Relaxed structures from a DFT study of the aqueous cleavage of the Si-O bond of Si(OH)2F-OSiH3 (a cluster model of SiO2) by NH2O⁻; 3 further explicit waters

They can include metastable forms and fragments. Learned potentials proposed many of the starting structures.

The reactants' complex (1 F, 13 H, 1 N, 7 O and 2 Si atoms, charge -1, singlet), relaxed in B3LYP-D4 in a continuum of water:
24
pbc="F F F"
O -0.813 0.65 0.14
Si 0.271 0.997 1.24
O 0.476 -0.147 2.391
F -0.135 2.328 2.082
O 1.733 1.388 0.611
Si 2.637 1.416 -0.762
O 0.046 -0.943 -1.78
N 0.592 -2.085 -1.117
O -2.786 -1.02 0.773
O -1.613 2.558 -1.557
O -0.47 -2.483 1.435
H -0.311 -0.358 -1.048
H 0.165 -1.058 2.128
H 3.84 2.239 -0.495
H 3.056 0.04 -1.127
H 1.87 2.01 -1.883
H 0.342 -2.884 -1.705
H 1.612 -2 -1.183
H -3.287 -0.642 1.511
H -2.094 -0.332 0.548
H -2.354 3.006 -1.124
H -1.328 1.856 -0.907
H -1.384 -2.147 1.305
H -0.063 -2.389 0.526

The products' complex (1 F, 13 H, 1 N, 7 O and 2 Si atoms, charge -1, singlet), relaxed in B3LYP-D4 in a continuum of water:
24
pbc="F F F"
O -0.589 -2.316 -0.592
Si -1.064 -1.828 0.874
O -1.225 -0.244 1.043
F -2.463 -2.571 1.179
O -0.836 1.357 -0.846
Si -1.997 2.191 -1.599
O -0.147 -2.479 2.095
N 1.222 -2.027 2.097
O 1.242 2.269 0.514
O 0.747 -0.488 -1.922
O 2.477 -0.217 0.241
H -0.076 -1.665 -1.168
H -1.1 0.421 0.245
H -1.932 2.032 -3.084
H -1.914 3.659 -1.326
H -3.365 1.756 -1.183
H 1.775 -2.889 2.079
H 1.359 -1.628 3.032
H 0.443 2.01 -0.034
H 1.695 2.952 -0.003
H 1.493 -0.425 -1.278
H 0.151 0.264 -1.641
H 2.106 0.68 0.413
H 1.999 -0.817 0.864

An intermediate (1 F, 13 H, 1 N, 7 O and 2 Si atoms, charge -1, singlet), relaxed in B3LYP-D4 in a continuum of water:
24
pbc="F F F"
O -1.755 0.597 0.035
Si -0.814 -0.099 -1.179
O -1.258 -1.582 -1.825
F -1.765 0.73 -2.39
O 0.566 0.681 -1.698
Si 0.884 1.812 -2.846
O 0.19 -0.901 0.041
N -0.44 -1.765 0.981
O -0.384 1.782 2.182
O 2.002 0.346 1.585
O 1.444 -2.114 2.968
H -2.494 1.128 -0.293
H -1.894 -1.513 -2.551
H 0.136 3.071 -2.6
H 2.337 2.104 -2.775
H 0.568 1.319 -4.21
H -0.904 1.389 1.447
H -0.786 -2.576 0.457
H -1.273 -1.278 1.331
H 0.497 1.361 2.085
H 2.039 -0.368 2.252
H 1.399 -0.051 0.903
H 0.994 -2.02 3.82
H 0.713 -2.053 2.28
